Relaxed structures from a DFT study of cyclo[C(CH2CH3)CH2CH2CH2CH2CH2] adsorbed on Mo(110)

They can include metastable forms and reference structures, such as a clean host or a free molecule. Learned potentials proposed many of the starting structures, and made any amorphous part.

A slab (C8H15Mo64), relaxed in rev-vdW-DF2 with the first 32 atoms held:
87
Lattice="10.9074 0 0 -3.6358 10.2836 0 0 0 25" pbc="T T F"
Mo 0 0 6
Mo 2.727 0 6
Mo 5.454 0 6
Mo 8.181 0 6
Mo -0.909 2.571 6
Mo 1.818 2.571 6
Mo 4.545 2.571 6
Mo 7.272 2.571 6
Mo -1.818 5.142 6
Mo 0.909 5.142 6
Mo 3.636 5.142 6
Mo 6.363 5.142 6
Mo -2.727 7.713 6
Mo 0 7.713 6
Mo 2.727 7.713 6
Mo 5.454 7.713 6
Mo 0.909 1.285 8.226
Mo 3.636 1.285 8.226
Mo 6.363 1.285 8.226
Mo 9.089 1.285 8.226
Mo 0 3.856 8.226
Mo 2.727 3.856 8.226
Mo 5.454 3.856 8.226
Mo 8.181 3.856 8.226
Mo -0.909 6.427 8.226
Mo 1.818 6.427 8.226
Mo 4.545 6.427 8.226
Mo 7.272 6.427 8.226
Mo -1.818 8.998 8.226
Mo 0.909 8.998 8.226
Mo 3.636 8.998 8.226
Mo 6.363 8.998 8.226
Mo 0.004 -0.001 10.463
Mo 2.726 0 10.457
Mo 1.818 2.571 10.471
Mo 4.545 2.569 10.455
Mo 7.272 2.574 10.453
Mo 9.995 2.574 10.464
Mo -1.817 5.145 10.456
Mo 0.912 5.146 10.469
Mo 3.641 5.135 10.462
Mo 6.36 5.143 10.454
Mo -0.001 7.715 10.456
Mo 2.731 7.711 10.47
Mo 5.443 7.726 10.474
Mo 8.171 7.723 10.47
Mo 1.829 10.273 10.46
Mo 4.555 10.267 10.481
Mo 0.925 1.284 12.599
Mo 3.635 1.278 12.603
Mo 6.354 1.329 12.569
Mo 9.111 1.341 12.574
Mo 2.72 3.834 12.605
Mo 5.462 3.837 12.6
Mo 0.004 3.867 12.608
Mo 8.179 3.872 12.609
Mo -0.905 6.429 12.613
Mo 1.788 6.424 12.584
Mo 4.55 6.368 12.605
Mo 7.316 6.398 12.573
Mo -1.813 9.001 12.58
Mo 0.908 8.991 12.573
Mo 3.685 9.03 12.712
Mo 6.337 9.002 12.736
H 3.878 6.624 14.529
H 2.806 9.424 14.478
H 7.129 8.96 14.567
C 4.877 8.6 14.8
H 5.631 6.571 15.051
H 7.621 0.247 15.241
H 9.642 0.973 15.245
C 4.682 7.122 15.17
C 3.705 9.469 15.224
C 6.243 9.072 15.319
C 10.001 0.18 15.926
H 2.064 7.25 15.96
H 0.149 0.406 16.137
H 6.605 8.329 16.055
C 4.105 6.874 16.573
C 3.006 9.11 16.552
H 2.058 9.67 16.614
H 3.982 5.79 16.723
C 2.78 7.614 16.724
H 9.436 0.254 16.869
H 4.825 7.229 17.333
H 3.648 9.476 17.374
H 2.325 7.41 17.706

A slab (C8H15Mo64), relaxed in rev-vdW-DF2 with the first 32 atoms held:
87
Lattice="10.9074 0 0 -3.6358 10.2836 0 0 0 25" pbc="T T F"
Mo 0 0 6
Mo 2.727 0 6
Mo 5.454 0 6
Mo 8.181 0 6
Mo -0.909 2.571 6
Mo 1.818 2.571 6
Mo 4.545 2.571 6
Mo 7.272 2.571 6
Mo -1.818 5.142 6
Mo 0.909 5.142 6
Mo 3.636 5.142 6
Mo 6.363 5.142 6
Mo -2.727 7.713 6
Mo 0 7.713 6
Mo 2.727 7.713 6
Mo 5.454 7.713 6
Mo 0.909 1.285 8.226
Mo 3.636 1.285 8.226
Mo 6.363 1.285 8.226
Mo 9.089 1.285 8.226
Mo 0 3.856 8.226
Mo 2.727 3.856 8.226
Mo 5.454 3.856 8.226
Mo 8.181 3.856 8.226
Mo -0.909 6.427 8.226
Mo 1.818 6.427 8.226
Mo 4.545 6.427 8.226
Mo 7.272 6.427 8.226
Mo -1.818 8.998 8.226
Mo 0.909 8.998 8.226
Mo 3.636 8.998 8.226
Mo 6.363 8.998 8.226
Mo 2.726 0.001 10.457
Mo 5.453 0.004 10.467
Mo 10.902 0.002 10.459
Mo 1.814 2.575 10.46
Mo 4.544 2.571 10.458
Mo 7.281 2.57 10.47
Mo 9.979 2.585 10.481
Mo -1.813 5.133 10.469
Mo 0.912 5.141 10.462
Mo 3.635 5.141 10.456
Mo 6.38 5.13 10.466
Mo -2.727 7.714 10.456
Mo -0.004 7.712 10.466
Mo 2.726 7.713 10.469
Mo 5.453 7.714 10.455
Mo 4.546 10.281 10.462
Mo 0.952 1.253 12.575
Mo 3.626 1.288 12.614
Mo 6.327 1.261 12.577
Mo 9.081 1.26 12.632
Mo 5.435 3.843 12.574
Mo 0.013 3.87 12.642
Mo 2.741 3.858 12.587
Mo 1.832 6.436 12.607
Mo 4.541 6.428 12.597
Mo -0.895 6.467 12.575
Mo 7.275 6.453 12.569
Mo -1.823 9.007 12.612
Mo 0.908 8.998 12.608
Mo 3.631 8.978 12.606
Mo 6.366 8.982 12.588
Mo 8.21 3.837 12.78
H 7.258 4.479 14.323
H 9.626 1.083 14.619
H 0.366 3.284 14.58
C 9.093 3.222 14.881
H -0.381 4.854 15.133
H 7.913 1.413 15.151
C -0.44 3.761 15.248
C 8.955 1.753 15.264
C 7.904 4.052 15.266
H -2.097 6.015 15.62
H 7.12 3.418 15.712
H 0.651 1.335 16.146
C 8.09 5.326 16.087
H 7.133 5.865 16.167
C 0.093 3.366 16.641
C 9.463 1.398 16.674
H 1.134 3.718 16.733
H 9.368 0.31 16.825
C -0.005 1.861 16.867
H 8.436 5.086 17.104
H 8.806 1.887 17.417
H -0.497 3.897 17.41
H 0.358 1.597 17.873

A slab (C8H15Mo64), relaxed in rev-vdW-DF2 with the first 32 atoms held:
87
Lattice="10.9074 0 0 -3.6358 10.2836 0 0 0 25" pbc="T T F"
Mo 0 0 6
Mo 2.727 0 6
Mo 5.454 0 6
Mo 8.181 0 6
Mo -0.909 2.571 6
Mo 1.818 2.571 6
Mo 4.545 2.571 6
Mo 7.272 2.571 6
Mo -1.818 5.142 6
Mo 0.909 5.142 6
Mo 3.636 5.142 6
Mo 6.363 5.142 6
Mo -2.727 7.713 6
Mo 0 7.713 6
Mo 2.727 7.713 6
Mo 5.454 7.713 6
Mo 0.909 1.285 8.226
Mo 3.636 1.285 8.226
Mo 6.363 1.285 8.226
Mo 9.089 1.285 8.226
Mo 0 3.856 8.226
Mo 2.727 3.856 8.226
Mo 5.454 3.856 8.226
Mo 8.181 3.856 8.226
Mo -0.909 6.427 8.226
Mo 1.818 6.427 8.226
Mo 4.545 6.427 8.226
Mo 7.272 6.427 8.226
Mo -1.818 8.998 8.226
Mo 0.909 8.998 8.226
Mo 3.636 8.998 8.226
Mo 6.363 8.998 8.226
Mo 2.71 0.01 10.478
Mo 5.453 0.003 10.456
Mo -0.894 2.561 10.463
Mo 1.821 2.565 10.468
Mo 4.549 2.568 10.465
Mo 7.272 2.571 10.455
Mo -1.819 5.144 10.453
Mo 0.907 5.144 10.457
Mo 3.633 5.141 10.47
Mo 6.362 5.141 10.469
Mo -2.724 7.713 10.467
Mo -0.008 7.717 10.464
Mo 2.725 7.712 10.457
Mo 5.452 7.715 10.465
Mo -3.624 10.28 10.473
Mo 4.544 10.282 10.457
Mo 3.68 1.311 12.623
Mo 6.383 1.285 12.592
Mo 9.059 1.28 12.573
Mo 0.001 3.877 12.563
Mo 2.731 3.887 12.581
Mo 5.471 3.867 12.609
Mo 8.181 3.856 12.601
Mo -0.911 6.423 12.59
Mo 1.815 6.425 12.611
Mo 4.539 6.42 12.607
Mo 7.277 6.403 12.596
Mo 0.952 8.965 12.573
Mo 3.621 8.996 12.61
Mo 6.321 8.973 12.585
Mo 0.922 1.236 12.746
Mo -1.822 8.988 12.669
H 0.073 1.965 14.324
H -1.679 8.458 14.649
H 3.408 1.84 14.673
C 1.727 0.419 14.821
H 3.881 0.123 14.998
H 6.611 9.139 15.026
C 3.122 0.894 15.227
C 0.673 1.422 15.219
C -2.117 9.265 15.336
H 1.806 3.268 15.453
H -0.186 0.943 15.71
H 7.336 7.737 15.844
C 7.392 8.831 15.754
C 1.186 2.59 16.069
H -1.435 9.106 16.195
H 0.332 3.19 16.421
C 3.254 1.289 16.72
H 7.106 9.27 16.723
H 4.151 1.92 16.823
C 2.003 2.031 17.235
H 3.442 0.386 17.322
H 1.364 1.342 17.814
H 2.292 2.839 17.923

A slab (C8H15Mo64), relaxed in rev-vdW-DF2 with the first 32 atoms held:
87
Lattice="10.9074 0 0 -3.6358 10.2836 0 0 0 25" pbc="T T F"
Mo 0 0 6
Mo 2.727 0 6
Mo 5.454 0 6
Mo 8.181 0 6
Mo -0.909 2.571 6
Mo 1.818 2.571 6
Mo 4.545 2.571 6
Mo 7.272 2.571 6
Mo -1.818 5.142 6
Mo 0.909 5.142 6
Mo 3.636 5.142 6
Mo 6.363 5.142 6
Mo -2.727 7.713 6
Mo 0 7.713 6
Mo 2.727 7.713 6
Mo 5.454 7.713 6
Mo 0.909 1.285 8.226
Mo 3.636 1.285 8.226
Mo 6.363 1.285 8.226
Mo 9.089 1.285 8.226
Mo 0 3.856 8.226
Mo 2.727 3.856 8.226
Mo 5.454 3.856 8.226
Mo 8.181 3.856 8.226
Mo -0.909 6.427 8.226
Mo 1.818 6.427 8.226
Mo 4.545 6.427 8.226
Mo 7.272 6.427 8.226
Mo -1.818 8.998 8.226
Mo 0.909 8.998 8.226
Mo 3.636 8.998 8.226
Mo 6.363 8.998 8.226
Mo 5.456 0.001 10.455
Mo 1.815 2.567 10.469
Mo 4.545 2.571 10.471
Mo 7.271 2.572 10.457
Mo 9.996 2.571 10.456
Mo 0.906 5.14 10.456
Mo 3.632 5.145 10.464
Mo 6.365 5.139 10.463
Mo 9.076 5.148 10.47
Mo -0.002 7.715 10.454
Mo 2.724 7.712 10.453
Mo 5.473 7.709 10.481
Mo 8.164 7.719 10.475
Mo -3.633 10.281 10.47
Mo -0.9 10.281 10.462
Mo 4.558 10.277 10.46
Mo 0.903 1.316 12.583
Mo 3.655 1.3 12.605
Mo 6.369 1.289 12.603
Mo 9.096 1.29 12.572
Mo 2.719 3.849 12.608
Mo 5.461 3.842 12.6
Mo 0 3.853 12.614
Mo 8.179 3.852 12.581
Mo -0.867 6.395 12.573
Mo 1.803 6.424 12.609
Mo 4.501 6.389 12.574
Mo -1.76 9.014 12.605
Mo 0.93 8.998 12.6
Mo 3.593 8.992 12.569
Mo 7.26 6.451 12.735
Mo 6.35 8.942 12.713
H -2.217 9.564 14.528
H 5.686 9.648 14.471
H 7.56 5.726 14.573
C 7.153 7.97 14.801
H -1.59 7.928 15.056
H 5.02 6.024 15.246
H 5.036 8.172 15.244
C -2.424 8.643 15.171
C 5.945 8.789 15.222
C 7.159 6.525 15.322
H 0.227 0.791 15.947
C 5.885 5.952 15.93
H 6.022 4.882 16.145
H 7.979 6.432 16.061
C 6.051 9.576 16.545
H 8.847 0.005 16.601
C -2.383 9.275 16.571
C 0.118 0 16.715
H -1.399 9.749 16.721
H 5.626 6.465 16.869
H -2.482 8.482 17.335
H 5.916 8.855 17.372
H 0.159 0.502 17.694

A slab (C8H15Mo64), relaxed in rev-vdW-DF2 with the first 32 atoms held:
87
Lattice="10.9074 0 0 -3.6358 10.2836 0 0 0 25" pbc="T T F"
Mo 0 0 6
Mo 2.727 0 6
Mo 5.454 0 6
Mo 8.181 0 6
Mo -0.909 2.571 6
Mo 1.818 2.571 6
Mo 4.545 2.571 6
Mo 7.272 2.571 6
Mo -1.818 5.142 6
Mo 0.909 5.142 6
Mo 3.636 5.142 6
Mo 6.363 5.142 6
Mo -2.727 7.713 6
Mo 0 7.713 6
Mo 2.727 7.713 6
Mo 5.454 7.713 6
Mo 0.909 1.285 8.226
Mo 3.636 1.285 8.226
Mo 6.363 1.285 8.226
Mo 9.089 1.285 8.226
Mo 0 3.856 8.226
Mo 2.727 3.856 8.226
Mo 5.454 3.856 8.226
Mo 8.181 3.856 8.226
Mo -0.909 6.427 8.226
Mo 1.818 6.427 8.226
Mo 4.545 6.427 8.226
Mo 7.272 6.427 8.226
Mo -1.818 8.998 8.226
Mo 0.909 8.998 8.226
Mo 3.636 8.998 8.226
Mo 6.363 8.998 8.226
Mo 2.739 -0.001 10.473
Mo 5.434 0.007 10.478
Mo 8.175 0.005 10.459
Mo 10.905 0.002 10.457
Mo -0.909 2.572 10.454
Mo 1.834 2.562 10.461
Mo 4.55 2.565 10.469
Mo 7.277 2.568 10.464
Mo -1.818 5.142 10.469
Mo 0.908 5.144 10.454
Mo 3.636 5.146 10.454
Mo 6.36 5.141 10.469
Mo -2.728 7.715 10.468
Mo 0.004 7.711 10.467
Mo 2.72 7.715 10.459
Mo 5.452 7.714 10.458
Mo 0.88 1.274 12.571
Mo 6.41 1.308 12.637
Mo 9.107 1.288 12.596
Mo -0.003 3.861 12.598
Mo 2.73 3.877 12.566
Mo 5.46 3.9 12.579
Mo 8.206 3.865 12.607
Mo -0.911 6.411 12.607
Mo 1.82 6.417 12.589
Mo 4.54 6.44 12.61
Mo 7.272 6.425 12.609
Mo -1.86 8.971 12.571
Mo 3.676 8.976 12.578
Mo 6.353 8.999 12.612
Mo 0.917 8.975 12.654
Mo 3.661 1.258 12.754
H 2.788 2.022 14.283
H 6.273 1.972 14.502
H 1.507 8.796 14.682
C 4.498 0.614 14.87
H -0.252 9.053 15.065
C 3.273 1.403 15.217
C 5.848 1.218 15.258
C 0.764 9.432 15.273
H 6.604 0.428 15.384
H 4.911 3.771 15.365
H 2.436 0.732 15.465
H 2.57 3.269 16.082
C 3.37 2.532 16.262
C 4.737 3.203 16.305
C 5.827 2.152 16.482
H 6.819 2.62 16.592
C 1.107 9.092 16.732
H 0.972 8.015 16.906
H 2.147 9.346 16.983
H 4.765 3.946 17.117
H 3.168 2.077 17.248
H 5.637 1.562 17.396
H 0.439 9.637 17.418
